Relaxed structures: Ia-3d Y3Al5O12(110) on Pnma LaYO3(100)

1 cell of Y3Al5O12(110) on 2 of LaYO3(100), with [1-11] along [01-1]; the film is strained by +0.2% and −2.1% in the plane and +0.7% along its normal. The learned potential PET-MAD placed the film on the substrate, for up to three pairs of terminations. DFT then relaxed up to 6 Å on each side of the interface, with the rest of the substrate held and the rest of the film rigid, and the same atoms of each slab alone.

The interface (50 Al, 24 La, 192 O and 54 Y atoms), relaxed in r2SCAN+rVV10:
320
Lattice="5.8676 8.4871 0 -5.8676 8.4871 0 0 0 53.76" pbc="T T F"
O -0.749 4.106 7.249
O -0.75 8.622 7.247
O 5.118 8.622 7.247
O -0.749 12.593 7.249
O -3.586 10.607 7.714
O 2.282 10.607 7.714
La -0.051 6.365 7.898
La -0.051 14.852 7.898
Y -2.766 4.144 8.109
Y -2.766 8.585 8.107
Y 3.102 8.585 8.107
Y -2.766 12.631 8.109
La 0.062 2.122 8.201
La 0.062 10.609 8.201
O -2.293 6.364 8.319
O 3.574 6.364 8.319
O 1.266 4.877 9.271
O -4.602 7.856 9.268
O 1.265 7.856 9.268
O 1.266 13.364 9.271
O -1.858 3.692 9.979
O -1.86 9.032 9.98
O 4.008 9.032 9.98
O -1.858 12.179 9.979
O 0.772 2.121 10.658
La -3.069 6.365 10.743
La 2.799 6.365 10.743
O 0.772 10.608 10.658
Y 0.031 4.232 11.063
Y -5.838 8.497 11.062
Y 0.029 8.497 11.062
Y 0.031 12.719 11.063
O -0.72 6.366 11.363
La -2.847 10.608 11.423
La 3.021 10.608 11.423
O -0.72 14.853 11.363
O 1.808 4.83 12.266
O -4.06 7.901 12.266
O 1.808 7.901 12.266
O 1.808 13.317 12.266
O -1.126 3.657 12.947
O -1.126 9.074 12.947
O 4.741 9.074 12.947
O -1.126 12.144 12.947
La 0.093 6.365 13.823
O -3.697 10.609 13.761
O 2.17 10.609 13.761
La 0.093 14.852 13.823
Y -2.934 4.244 14.125
Y 2.934 4.244 14.125
Y -2.934 8.487 14.125
Y 2.934 8.487 14.125
La -0.093 2.122 14.427
La -0.093 10.609 14.427
O -2.17 6.365 14.489
O 3.697 6.365 14.489
O 1.126 4.83 15.303
O -4.741 7.901 15.303
O 1.126 7.901 15.303
O 1.126 13.317 15.303
O -1.808 3.657 15.985
O -1.808 9.074 15.985
O 4.06 9.074 15.985
O -1.808 12.144 15.985
O 0.764 2.122 16.799
O 0.764 10.609 16.799
La -3.027 6.365 16.86
La 2.841 6.365 16.86
Y 0 0 17.163
Y 0 4.244 17.163
Y 0 8.487 17.163
Y 0 12.731 17.163
O -0.764 6.365 17.526
La -2.841 10.609 17.465
La 3.027 10.609 17.465
O -0.764 14.852 17.526
O 1.808 4.83 18.341
O -4.06 7.901 18.341
O 1.808 7.901 18.341
O 1.808 13.317 18.341
O -1.126 3.657 19.022
O -1.126 9.074 19.022
O 4.741 9.074 19.022
O -1.126 12.144 19.022
O -3.621 10.622 19.849
La 0.072 6.428 19.905
O 2.117 10.649 19.926
La 0.068 14.765 19.865
Y 2.938 8.568 20.139
Y -2.96 8.441 20.211
Y -2.862 12.71 20.236
Y 2.891 12.688 20.249
La -0.013 2.182 20.429
O 3.654 6.391 20.506
O -2.228 6.319 20.57
La -0.213 10.426 20.682
O -4.999 8.111 20.974
O 1.125 4.831 21.337
O 1.09 8.08 21.259
O 1.171 13.321 21.662
O -1.804 9.04 22.012
O 3.895 9.241 22.077
O -1.519 11.995 22.078
O -1.796 3.767 22.309
La 2.453 6.573 22.643
O 0.79 2.118 22.776
Y 5.808 8.485 22.843
La -2.669 6.037 22.955
Y 0.257 4.225 23.383
O -0.377 6.359 23.435
O -1.19 15.098 23.387
La -2.82 10.425 23.479
La 2.583 10.571 23.521
Y -0.198 13.126 23.627
O -3.953 7.758 23.785
O 2.452 4.599 24.018
O 0.197 10.443 24.271
O 1.974 12.827 24.396
O 2.211 8.216 24.471
Y -0.022 8.061 24.707
O -0.197 0.31 25.035
Al -4.708 7.621 25.353
Y 4.033 7.415 25.486
O 0.205 4.21 25.646
O 0.131 14.699 25.631
O -3.876 10.523 25.723
O -0.966 12.366 25.921
Al -0.284 10.763 25.978
O 3.179 10.921 25.974
Al 2.559 12.638 26.061
Y 2.507 4.133 26.171
Y -0.282 2.172 26.276
O -1.442 9.461 26.287
O -2.12 5.325 26.501
O 0.074 7 26.477
O -3.599 7.88 26.596
Al -0.386 5.32 27.114
O 3.715 5.942 27.055
O 4.246 8.897 27.194
Al -3.205 9.552 27.185
O 0.894 10.23 27.202
Al -0.315 13.761 27.18
Al 2.62 9.693 27.389
O 1.391 12.99 27.363
O 1.374 5.084 27.922
O 0.831 1.26 27.986
O -2.872 11.223 28.046
O -0.731 3.59 28.071
Y -3.228 6.37 28.193
O 2.019 8.067 28.191
Y -0.355 8.459 28.162
O 0.193 15.316 28.24
Al 2.518 6.359 28.297
Al 5.528 8.502 28.357
O -0.966 6.295 28.745
O -2.59 8.6 28.761
O -0.723 12.96 28.863
O 2.924 10.464 28.971
Y 1.126 3.194 29.365
Al -1.805 3.253 29.399
Al -1.807 11.667 29.354
Y 1.104 11.739 29.409
O -2.923 4.514 29.817
O -0.673 10.409 29.786
O 3.159 6.326 29.942
O 4.907 8.565 29.992
Al -0.363 6.391 30.394
O -3.881 6.854 30.443
O 0.256 8.044 30.436
Al -3.256 8.502 30.389
Y 2.564 8.493 30.447
Y -0.34 14.877 30.422
O -0.708 2.782 30.677
O -2.901 12.121 30.653
O 0.837 5.153 30.784
O -4.459 9.739 30.782
O 1.403 10.268 31.314
O 0.838 13.117 31.313
Al -0.346 1.085 31.488
Al -3.28 5.327 31.488
Al 2.587 5.329 31.488
Al -0.346 9.572 31.487
O -1.531 6.024 31.662
O -2.095 8.874 31.662
O 3.773 9.398 32.189
O -1.53 13.991 32.189
O 2.224 7.021 32.32
O 0.018 16.369 32.321
O -0.939 11.095 32.498
O 3.182 12.291 32.498
Y -0.347 4.27 32.551
Y -3.28 10.629 32.551
Al 2.585 10.636 32.562
Al -0.344 12.751 32.562
O 0.252 2.088 33.02
O 1.992 4.327 33.019
O -3.646 6.152 33.183
O 0.018 8.746 33.183
Al -4.748 7.449 33.619
Al 1.121 7.45 33.619
Y -1.813 7.45 33.62
Y 4.055 7.451 33.624
O 0.02 6.157 34.06
O -3.645 8.742 34.059
O 1.997 10.579 34.225
O 0.243 12.809 34.225
Al -0.346 2.151 34.681
O -0.944 3.809 34.74
Al 2.588 4.262 34.68
Y -0.347 10.628 34.69
O -2.683 11.091 34.74
Y 2.589 12.759 34.689
O 2.214 7.881 34.923
O 0.027 15.505 34.923
O 3.773 5.51 35.05
O 4.336 9.391 35.052
O -2.096 6.032 35.58
O -1.53 8.868 35.58
Al -0.346 5.329 35.754
Al -3.28 9.572 35.753
Al 2.588 9.571 35.754
Al -0.346 13.814 35.754
O 0.838 1.788 35.929
O 1.404 4.623 35.928
O 0.839 9.755 36.458
O 1.402 13.633 36.457
O 2.962 11.262 36.585
O -0.721 12.126 36.586
Al -3.28 6.394 36.828
Y 2.587 6.384 36.818
O 0.252 6.848 36.768
O -3.877 8.052 36.768
Al -0.345 8.506 36.828
Y 5.522 8.515 36.819
O 3.177 8.565 37.283
O -0.936 14.823 37.284
O -0.712 4.5 37.449
O -2.913 10.4 37.449
Al -1.813 3.206 37.889
Y 1.121 3.207 37.886
Al -1.812 11.694 37.89
Y 1.122 11.695 37.884
O -0.711 1.91 38.325
O 2.953 4.503 38.326
O -2.683 6.33 38.488
O -0.942 8.569 38.489
Al 2.59 8.507 38.946
Al -0.348 14.881 38.947
Y -0.346 6.386 38.957
O 1.993 6.852 39.01
Y -3.28 8.514 38.956
O 0.248 16.536 39.009
O -0.709 11.263 39.188
O 2.952 12.125 39.188
O 1.403 9.747 39.319
O 0.839 13.642 39.318
O 0.838 4.63 39.846
O -4.464 10.268 39.846
Al -0.346 1.085 40.019
Al -3.28 5.329 40.02
Al 2.587 5.328 40.021
Al -0.346 9.572 40.02
O 3.772 8.874 40.194
O -1.531 14.511 40.195
O -1.53 5.504 40.721
O -2.094 9.398 40.721
O -3.643 7.021 40.852
O 0.018 7.882 40.853
O -1.008 2.628 41.093
Al -0.332 4.282 41.129
Al -3.267 10.638 41.09
Y 2.538 10.647 41.053
O -2.661 12.295 41.056
Y -0.357 12.761 41.131
O 0.243 10.599 41.57
O 0.036 0.286 41.669
O 2.249 6.185 41.681
O 2.045 12.748 41.651
Al 1.136 7.449 42.097
Al -4.724 7.5 42.14
Y 4.056 7.486 42.058
Y -1.814 7.414 42.214
O 2.207 8.801 42.497
O -0.02 14.729 42.506
O -3.884 10.532 42.719
O 0.341 4.337 42.753
Y -0.225 2.091 43.173
Y 2.673 4.15 43.319
Al -0.332 10.645 43.288
O -0.888 12.34 43.338
O -3.644 7.858 43.439
Al 2.515 12.825 43.378
O 0.165 7.006 43.474
O -2.045 5.488 43.614
O -1.505 9.351 43.553
O 3.163 11.197 43.924
O 4.271 8.873 43.972
O 3.757 6.051 44.065
Al 2.473 9.446 44.192
Al -0.284 14.146 44.224
Al -0.305 5.341 44.335
Al -3.215 9.432 44.382
O 1.321 13.472 44.437
O 0.83 10.126 44.471
O -0.478 3.599 45.01
O -5.012 9.607 44.984
Al 2.488 6.534 45.118
O -3.028 11.204 45.064
O 1.524 5.119 45.197
Y -0.415 8.38 45.345
O 2.069 8.133 45.438
Al 5.28 8.647 45.444
O -0.118 15.446 45.523
Y -3.096 6.263 45.648
Al -1.992 3.023 45.766
O -0.844 6.341 45.752
O -2.55 8.496 45.828
Y 1.145 2.945 46.181
O 4.562 9.996 46.42
O -2.792 4.302 46.522

The strained slab of Ia-3d Y3Al5O12(110) alone (50 Al, 120 O and 30 Y atoms), relaxed in r2SCAN+rVV10:
200
Lattice="5.8676 8.4871 0 -5.8676 8.4871 0 0 0 35.84" pbc="T T F"
O -0.188 0.316 7.017
Y 4.021 7.556 7.745
Al -4.868 7.738 7.686
O -0.045 14.845 7.828
O 0.468 4.235 8.03
O -3.857 10.462 8.063
Y -0.167 2.224 8.371
O 3.176 10.915 8.358
O -0.95 12.373 8.369
Y 2.578 3.978 8.576
O -3.557 7.81 8.713
Al 2.848 12.553 8.73
O -1.937 5.36 8.827
O -1.403 9.423 8.849
Al -0.469 10.824 8.824
O 3.654 6.046 9.218
O 0.786 6.808 9.159
Al -0.164 5.244 9.449
O 4.298 8.908 9.379
Al -0.341 13.823 9.426
Al -3.175 9.481 9.464
O 1.442 13.111 9.566
O 0.94 10.348 9.682
Al 2.689 9.774 9.772
O -5.013 9.706 10.219
O -0.723 3.545 10.338
O 1.543 4.826 10.378
Al 2.3 6.438 10.394
Y -0.229 8.345 10.426
O -2.788 11.145 10.369
Y -3.178 6.399 10.505
O 0.188 15.335 10.471
O 2.151 8.242 10.586
Al 5.524 8.522 10.628
O -2.62 8.517 11.043
O -0.914 6.249 11.056
O -0.684 12.96 11.127
O 2.999 10.531 11.328
Y 1.152 3.101 11.671
Al -1.748 3.31 11.725
Al -1.79 11.697 11.689
Y 1.128 11.71 11.782
O -2.91 4.551 12.095
O -0.675 10.427 12.117
O 3.102 6.332 12.154
O 4.922 8.57 12.266
Al -0.341 6.383 12.715
O -3.905 6.84 12.734
O 0.259 8.039 12.733
Al -3.255 8.477 12.691
Y -0.383 14.864 12.674
Y 2.583 8.453 12.763
O -0.684 2.793 12.998
O -2.897 12.11 12.974
O 0.832 5.14 13.117
O -4.456 9.71 13.085
O 1.401 10.267 13.61
O 0.836 13.116 13.61
Al -0.349 1.084 13.784
Al -3.283 5.327 13.785
Al 2.585 5.328 13.784
Al -0.348 9.571 13.783
O -1.533 6.023 13.959
O -2.098 8.873 13.958
O 3.771 9.397 14.486
O -1.533 13.99 14.485
O 2.222 7.02 14.616
O 0.015 16.368 14.617
Y -0.35 4.269 14.847
Y -3.282 10.628 14.847
O -0.942 11.094 14.794
O 3.179 12.29 14.794
Al 2.582 10.635 14.859
Al -0.347 12.75 14.858
O 0.25 2.087 15.317
O 1.99 4.326 15.316
O -3.649 6.151 15.48
O 0.016 8.745 15.479
Al -4.75 7.448 15.915
Y -1.815 7.449 15.916
Al 1.118 7.449 15.915
Y 4.053 7.45 15.92
O 0.017 6.156 16.356
O -3.647 8.741 16.355
O 1.994 10.579 16.521
O 0.24 12.808 16.521
Al -0.348 2.15 16.977
O -0.946 3.808 17.036
Al 2.586 4.261 16.976
Y -0.349 10.627 16.986
O -2.685 11.09 17.036
Y 2.586 12.758 16.986
O 2.211 7.88 17.219
O 0.025 15.505 17.219
O 3.771 5.509 17.347
O 4.333 9.39 17.348
O -2.099 6.031 17.876
O -1.532 8.867 17.876
Al -3.282 9.571 18.05
Al -0.349 5.328 18.05
Al 2.585 9.57 18.05
Al -0.349 13.813 18.05
O 0.835 1.787 18.225
O 1.401 4.622 18.225
O 0.837 9.754 18.754
O 1.399 13.632 18.753
O 2.959 11.261 18.882
O -0.723 12.125 18.882
Al -3.283 6.393 19.125
Y 2.584 6.383 19.114
O 0.249 6.847 19.064
O -3.88 8.051 19.064
Al -0.348 8.505 19.125
Y 5.519 8.514 19.115
O 3.175 8.564 19.58
O -0.939 14.822 19.58
O -0.714 4.499 19.745
O -2.916 10.399 19.745
Al -1.816 3.205 20.185
Y 1.118 3.206 20.183
Al -1.815 11.693 20.186
Y 1.119 11.694 20.181
O -0.714 1.909 20.621
O 2.95 4.502 20.622
O -2.685 6.33 20.785
O -0.944 8.568 20.786
Al 2.587 8.506 21.242
Al -0.351 14.88 21.243
Y -0.349 6.385 21.253
O 1.991 6.851 21.307
Y -3.282 8.513 21.253
O 0.245 16.535 21.306
O -0.712 11.262 21.484
O 2.949 12.124 21.485
O 1.4 9.746 21.615
O 0.837 13.641 21.614
O 0.836 4.629 22.142
O -4.467 10.267 22.142
Al -0.348 1.084 22.316
Al -3.283 5.328 22.316
Al 2.585 5.327 22.317
Al -0.349 9.572 22.317
O 3.77 8.873 22.491
O -1.533 14.511 22.491
O -1.533 5.503 23.017
O -2.097 9.397 23.018
O -3.646 7.02 23.149
O 0.015 7.881 23.149
Y 2.535 10.646 23.349
O -1.01 2.627 23.39
Al -0.335 4.281 23.426
Al -3.27 10.637 23.386
O -2.664 12.294 23.352
Y -0.36 12.761 23.427
O 0.241 10.598 23.866
O 2.043 12.748 23.948
O 0.033 0.286 23.966
O 2.246 6.184 23.978
Al 1.133 7.449 24.393
Al -4.726 7.499 24.436
Y 4.053 7.485 24.355
Y -1.817 7.413 24.511
O 2.204 8.8 24.794
O -0.023 14.728 24.802
O 0.338 4.336 25.049
O -3.887 10.531 25.015
Y -0.228 2.091 25.47
Y 2.67 4.149 25.615
Al -0.335 10.645 25.585
O -0.891 12.339 25.634
O -3.646 7.857 25.736
Al 2.513 12.824 25.674
O 0.163 7.005 25.77
O -1.508 9.35 25.849
O -2.048 5.487 25.91
O 3.161 11.196 26.22
O 4.269 8.872 26.268
O 3.754 6.05 26.361
Al 2.47 9.445 26.488
Al -0.286 14.145 26.52
Al -0.308 5.34 26.631
Al -3.217 9.431 26.678
O 1.318 13.471 26.733
O 0.828 10.125 26.767
O -0.481 3.598 27.307
O -5.015 9.606 27.28
Al 2.485 6.534 27.414
O -3.031 11.203 27.36
O 1.522 5.118 27.493
Y -0.418 8.379 27.642
O 2.066 8.132 27.735
Al 5.277 8.646 27.741
O -0.121 15.445 27.819
Y -3.098 6.262 27.944
O -0.846 6.34 28.049
Al -1.995 3.023 28.062
O -2.553 8.495 28.124
Y 1.142 2.944 28.477
O 4.559 9.995 28.716
O -2.794 4.301 28.819
